Relaxed structures: bilayer WCu2Te4

The layers stand free in vacuum.

One layer alone (2 Cu, 4 Te and 1 W atoms), relaxed in r2SCAN+rVV10:
7
Lattice="5.7358 0 0 0 5.7358 0 0 0 25.92" pbc="T T F"
Te 4.307 1.429 14.359
Te 1.429 4.307 14.359
Cu 2.868 0 15.923
Cu 0 2.868 15.923
W 2.868 2.868 15.924
Te 1.428 1.428 17.488
Te 4.308 4.308 17.488
